Relaxed surfaces of HfOH (P-4m2)

Miller indices refer to the conventional cell with roughly a = 3.5 Å, c = 28.4 Å. A slab's termination, or an adsorbate's site, needn't be the most stable one. Unless it was free, the lattice is the bulk crystal's, which may come from another functional.

A (106) slab (48 H, 48 Hf and 48 O atoms), relaxed in r2SCAN with the first 64 atoms held:
144
Lattice="3.5358 0 0 0 35.5097 0 0 0 25.6611" pbc="T T F"
H 0 6.98 10.631
O 0 24.758 10.649
H 1.768 4.237 10.793
O 1.768 21.969 10.775
H 0 1.478 10.942
O 0 31.069 10.942
O 1.768 28.195 11.005
Hf 0 10.585 11.112
Hf 1.768 13.516 11.092
H 1.768 34.226 11.089
Hf 1.768 7.797 11.24
Hf 0 16.583 11.172
Hf 1.768 19.705 11.293
Hf 0 5.08 11.421
Hf 0 22.835 11.421
Hf 1.768 25.966 11.549
Hf 1.768 2.364 11.602
Hf 0 29.087 11.669
Hf 0 35.086 11.73
H 1.768 11.502 11.796
O 0 14.425 11.769
Hf 1.768 32.154 11.75
H 0 8.673 11.893
O 0 20.574 11.941
H 1.768 5.922 12.048
O 1.768 17.764 12.052
H 0 3.183 12.212
O 0 26.851 12.208
O 1.768 24.041 12.319
H 1.768 0.432 12.367
O 1.768 30.189 12.49
H 0 33.112 12.463
H 0 10.388 13.171
H 1.768 7.627 13.318
O 1.768 13.545 13.318
O 0 16.42 13.255
H 0 4.867 13.467
O 0 22.646 13.484
H 1.768 2.125 13.628
O 1.768 19.856 13.611
O 1.768 26.082 13.84
O 0 28.957 13.777
H 0 34.875 13.777
Hf 0 8.472 13.948
Hf 1.768 11.404 13.927
H 1.768 32.114 13.924
Hf 0 14.471 14.008
Hf 1.768 5.685 14.076
Hf 1.768 17.592 14.129
Hf 0 2.968 14.256
Hf 0 20.723 14.256
Hf 1.768 0.251 14.437
Hf 1.768 23.853 14.384
Hf 0 26.975 14.505
H 1.768 9.39 14.632
O 0 12.313 14.605
Hf 1.768 30.042 14.585
Hf 0 32.974 14.565
H 0 6.561 14.728
O 0 18.462 14.776
H 1.768 3.809 14.883
O 1.768 15.651 14.887
H 0 1.071 15.047
O 0 24.739 15.043
H 0 14.576 7.43
O 0 20.76 7.536
H 1.768 11.825 7.557
O 1.768 17.895 7.614
H 0 9.042 7.686
H 1.768 6.27 7.858
O 1.768 24.131 7.852
O 0 27.033 7.851
H 0 3.5 8.036
O 1.768 30.185 7.989
H 1.768 0.627 8.205
O 0 33.247 8.163
Hf 0 12.738 8.321
Hf 0 18.821 8.302
Hf 1.768 15.62 8.395
Hf 1.768 9.957 8.472
Hf 1.768 21.865 8.495
Hf 0 7.228 8.642
Hf 0 25.048 8.585
Hf 1.768 28.111 8.743
Hf 1.768 4.449 8.815
Hf 0 31.151 8.835
H 1.768 13.629 8.945
O 0 16.538 8.877
Hf 0 1.676 8.981
H 0 10.812 9.027
O 0 22.736 9.148
Hf 1.768 34.11 9.074
H 1.768 8.052 9.172
O 1.768 19.955 9.247
H 0 5.294 9.326
H 1.768 2.51 9.502
O 1.768 26.153 9.495
O 0 29.038 9.452
O 1.768 32.123 9.617
H 0 35.221 9.646
H 0 12.519 10.314
O 0 18.535 10.373
H 1.768 9.766 10.462
O 1.768 15.686 10.49
O 1.768 21.9 15.176
H 1.768 33.789 15.221
O 1.768 28.031 15.315
H 0 30.954 15.344
H 0 8.337 16.029
O 1.768 11.473 16.081
O 0 14.352 16.095
H 1.768 5.53 16.177
O 0 20.495 16.311
H 0 2.735 16.355
O 1.768 17.686 16.382
H 1.768 35.464 16.511
Hf 1.768 9.439 16.61
O 1.768 23.939 16.645
O 0 26.782 16.608
H 0 32.681 16.649
Hf 0 6.369 16.691
Hf 0 12.383 16.81
H 1.768 29.904 16.805
Hf 1.768 3.586 16.856
Hf 0 0.788 17.025
Hf 1.768 15.421 16.969
Hf 0 18.56 17.051
Hf 1.768 21.612 17.233
Hf 1.768 33.535 17.203
Hf 0 24.792 17.315
Hf 1.768 27.825 17.342
Hf 0 30.758 17.379
H 1.768 7.43 17.467
O 0 10.3 17.517
H 0 4.54 17.634
O 1.768 13.433 17.709
O 0 16.366 17.724
H 1.768 1.753 17.806
O 0 22.56 17.945
O 1.768 19.671 17.994
H 0 34.479 17.985
O 1.768 25.91 18.234
H 0 28.82 18.171
H 1.768 31.695 18.151

A (001) slab (24 H, 24 Hf and 24 O atoms), relaxed in r2SCAN with the first 52 atoms held:
72
Lattice="3.5358 0 0 0 7.0716 0 0 0 43.0535" pbc="T T F"
O 0 1.768 12.271
O 0 5.304 12.271
O 1.768 0 12.63
O 1.768 3.536 12.63
Hf 0 0 13.742
Hf 0 3.536 13.742
O 0 1.768 14.897
O 0 5.304 14.897
O 1.768 0 15.116
O 1.768 3.536 15.116
Hf 1.768 1.768 16.25
Hf 1.768 5.304 16.25
H 0 1.768 17.444
H 0 5.304 17.444
H 1.768 0 17.517
H 1.768 3.536 17.517
Hf 0 0 18.589
Hf 0 3.536 18.589
H 0 1.768 19.643
H 0 5.304 19.643
H 1.768 0 19.656
H 1.768 3.536 19.656
Hf 1.768 1.768 20.748
Hf 1.768 5.304 20.748
H 1.768 0 21.767
H 0 1.768 21.769
H 1.768 3.536 21.767
H 0 5.304 21.769
Hf 0 0 22.818
Hf 0 3.536 22.818
H 1.768 0 23.867
H 0 1.768 23.87
H 1.768 3.536 23.867
H 0 5.304 23.87
Hf 1.768 1.768 24.889
Hf 1.768 5.304 24.889
H 1.768 0 25.994
H 0 1.768 25.981
H 1.768 3.536 25.994
H 0 5.304 25.981
Hf 0 0 27.048
Hf 0 3.536 27.048
H 0 1.768 28.12
H 0 5.304 28.12
H 1.768 0 28.192
H 1.768 3.536 28.192
Hf 1.768 1.768 29.387
Hf 1.768 5.304 29.387
O 0 1.768 30.521
O 0 5.304 30.521
O 1.768 0 30.74
O 1.768 3.536 30.74
O 1.696 0.001 7.537
O 0.983 3.536 7.513
Hf 2.719 3.536 8.449
Hf 3.505 0 8.483
O 3.062 1.764 9.387
O 3.061 5.307 9.386
O 1.246 0 10.231
O 1.462 3.536 10.2
Hf 1.782 1.76 11.183
Hf 1.782 5.311 11.183
Hf 0.004 3.545 31.877
Hf 0.004 7.062 31.877
O 2.861 5.304 32.819
O 3.106 1.768 32.873
O 1.162 3.542 33.697
O 1.162 7.066 33.697
Hf 0.786 1.768 34.632
Hf 1.66 5.304 34.59
O 3.381 5.304 35.535
O 2.589 1.768 35.568

A (102) slab (36 H, 36 Hf and 36 O atoms), relaxed in r2SCAN with the first 40 atoms held:
108
Lattice="3.5358 0 0 0 29.3408 0 0 0 24.9753" pbc="T T F"
H 0 6.472 10.612
O 1.768 28.243 10.554
O 0 22.428 10.932
H 1.768 15.195 10.957
H 0 8.606 11.142
O 1.768 1.373 11.168
Hf 0 16.219 11.211
Hf 1.768 23.848 11.284
Hf 0 2.453 11.436
Hf 1.768 9.678 11.408
H 1.768 17.329 11.487
O 0 24.9 11.545
H 0 10.67 11.655
O 1.768 3.787 11.767
O 1.768 19.802 12.101
H 0 12.708 12.161
O 0 27.407 12.168
H 1.768 6.116 12.345
Hf 1.768 13.697 12.407
Hf 0 20.922 12.379
Hf 1.768 28.869 12.531
Hf 0 7.157 12.604
H 0 14.757 12.67
O 1.768 22.35 12.734
O 0 0.599 12.797
H 1.768 8.192 12.861
H 0 16.833 13.185
O 0 3.148 13.43
H 1.768 10.241 13.37
O 1.768 24.883 13.363
Hf 1.768 18.062 13.49
Hf 0 11.262 13.623
Hf 0 25.932 13.623
Hf 1.768 4.461 13.756
O 0 19.163 13.764
H 1.768 12.28 13.876
H 0 5.62 14.044
O 1.768 27.391 13.985
H 1.768 14.343 14.388
O 0 21.576 14.363
H 1.768 15.89 7.519
O 0 23.347 7.479
O 1.768 1.895 7.598
H 0 9.235 7.652
Hf 1.768 24.709 8.01
O 0 25.846 8.004
Hf 0 3.217 8.137
Hf 0 16.896 8.114
H 1.768 18.054 8.079
O 1.768 4.37 8.158
Hf 1.768 10.269 8.271
H 0 11.324 8.262
O 1.768 20.782 8.609
H 0 13.504 8.692
O 0 28.605 8.712
H 1.768 6.882 8.873
Hf 0 21.857 8.927
Hf 1.768 0.472 9.106
Hf 1.768 14.5 9.052
Hf 0 7.939 9.232
O 1.768 23.253 9.335
O 0 1.67 9.439
H 0 15.482 9.363
H 1.768 8.881 9.558
O 1.768 25.789 9.825
H 0 17.7 9.857
O 0 4.081 9.994
H 1.768 11.081 10.002
Hf 1.768 19.007 10.003
Hf 0 26.96 10.006
Hf 0 12.143 10.134
Hf 1.768 5.336 10.281
O 0 20.036 10.301
H 1.768 13.087 10.48
H 0 7.787 14.531
O 1.768 0.5 14.685
Hf 0 15.368 14.726
H 1.768 16.471 14.842
Hf 1.768 8.804 14.894
Hf 1.768 22.869 14.919
H 0 9.829 15.039
Hf 0 1.536 15.083
O 0 24.029 15.093
O 1.768 2.881 15.17
O 1.768 18.906 15.429
H 0 11.97 15.501
O 0 26.568 15.571
H 1.768 5.325 15.685
Hf 1.768 12.921 15.791
Hf 0 20.029 15.759
Hf 0 6.332 15.93
Hf 1.768 27.967 15.976
H 0 13.936 16.131
O 1.768 21.242 16.221
H 1.768 7.319 16.277
O 0 29.037 16.343
H 0 16.089 16.617
Hf 1.768 17.3 16.619
H 1.768 9.516 16.835
Hf 0 10.59 16.806
Hf 1.768 3.803 16.9
O 1.768 23.986 16.906
Hf 0 25.128 16.908
O 0 2.596 17.018
O 0 18.41 17.241
H 1.768 11.636 17.376
O 1.768 26.479 17.435
H 0 5.032 17.49

A (103) slab (48 H, 48 Hf and 48 O atoms), relaxed in r2SCAN with the first 84 atoms held:
144
Lattice="3.5358 0 0 0 30.3873 0 0 0 31.2378" pbc="T T F"
Hf 0 21.847 11.777
Hf 0 12.108 11.922
Hf 0 2.369 12.067
H 0 17.694 12.116
H 1.768 13.091 12.288
O 1.768 23.226 12.29
O 0 28.314 12.299
O 1.768 3.656 12.547
H 0 8.516 12.47
Hf 1.768 18.88 12.558
Hf 1.768 29.726 12.825
Hf 1.768 9.551 12.856
H 1.768 15.083 13.03
O 0 19.943 12.954
O 0 0.373 13.21
H 0 10.508 13.212
O 1.768 25.672 13.201
H 1.768 5.905 13.384
Hf 0 16.072 13.398
Hf 0 26.685 13.578
Hf 0 6.91 13.759
H 1.768 17.144 13.798
O 0 22.273 13.822
H 0 12.476 13.946
O 0 2.834 14.127
H 1.768 7.91 14.131
O 1.768 28.093 14.103
Hf 1.768 13.431 14.301
Hf 1.768 23.644 14.332
Hf 1.768 4.102 14.599
H 0 14.455 14.683
O 1.768 19.531 14.687
O 0 24.659 14.711
H 1.768 9.889 14.868
O 1.768 0.092 14.992
H 0 5.221 15.016
Hf 0 20.613 15.09
Hf 0 10.874 15.235
Hf 0 1.135 15.38
H 0 16.459 15.429
H 1.768 11.857 15.601
O 1.768 21.992 15.604
O 0 27.08 15.612
H 0 7.281 15.784
O 1.768 2.422 15.86
Hf 1.768 17.646 15.871
Hf 1.768 28.491 16.138
Hf 1.768 8.316 16.169
H 1.768 13.849 16.344
O 0 18.709 16.267
H 0 9.274 16.526
O 1.768 24.438 16.515
O 0 29.526 16.523
H 1.768 4.671 16.698
Hf 0 14.837 16.712
Hf 0 25.45 16.892
Hf 0 5.676 17.072
H 1.768 15.91 17.111
O 0 21.039 17.135
H 0 11.242 17.259
O 0 1.599 17.44
H 1.768 6.676 17.444
O 1.768 26.859 17.416
Hf 1.768 12.197 17.615
Hf 1.768 22.409 17.646
Hf 1.768 2.868 17.912
H 0 13.221 17.996
O 1.768 18.297 18
O 0 23.425 18.024
H 1.768 8.654 18.182
H 0 3.987 18.329
O 1.768 29.245 18.305
Hf 0 19.379 18.403
Hf 0 9.64 18.549
H 0 15.225 18.743
Hf 0 30.288 18.694
H 1.768 10.623 18.915
O 1.768 20.758 18.917
O 0 25.846 18.926
H 0 6.047 19.097
O 1.768 1.188 19.173
Hf 1.768 16.412 19.185
Hf 1.768 7.082 19.482
Hf 1.768 27.257 19.451
O 0 5.23 7.497
O 1.768 2.294 8.188
Hf 1.768 6.224 8.225
H 0 7.473 8.388
Hf 0 3.395 8.773
O 0 29.653 8.972
H 0 9.645 9.191
O 1.768 4.564 9.267
Hf 1.768 0.51 9.529
Hf 1.768 10.547 9.849
O 1.768 26.868 9.782
O 0 1.639 9.932
H 0 11.597 9.944
H 1.768 6.964 10.052
Hf 0 7.986 10.334
Hf 0 27.937 10.253
O 0 23.539 10.462
H 0 13.699 10.607
O 0 4.024 10.81
O 1.768 29.264 10.799
H 1.768 8.94 10.903
Hf 1.768 24.861 11.044
Hf 1.768 14.587 11.17
Hf 1.768 5.316 11.317
O 1.768 20.754 11.303
H 0 15.652 11.372
O 0 25.917 11.418
O 1.768 1.276 11.619
H 1.768 11.101 11.668
H 0 6.397 11.76
H 1.768 12.682 19.609
O 0 17.57 19.617
H 0 8.074 19.768
O 1.768 23.164 19.785
O 0 28.313 19.923
H 1.768 3.496 20.029
Hf 0 13.69 19.991
Hf 0 4.569 20.19
Hf 0 24.231 20.195
H 1.768 14.76 20.42
O 0 19.955 20.44
H 0 10.114 20.504
H 1.768 5.458 20.747
O 1.768 25.55 20.754
Hf 1.768 11.051 20.956
Hf 1.768 21.222 20.962
H 0 12.101 21.175
O 1.768 17.179 21.223
H 1.768 7.518 21.473
O 0 22.326 21.461
Hf 0 8.559 21.627
Hf 0 18.298 21.668
H 0 14.309 21.928
H 1.768 9.468 22.209
O 1.768 19.507 22.25
Hf 1.768 15.467 22.352
H 1.768 11.655 22.933
Hf 0 12.703 22.978
O 0 16.516 22.971
H 1.768 13.751 23.65
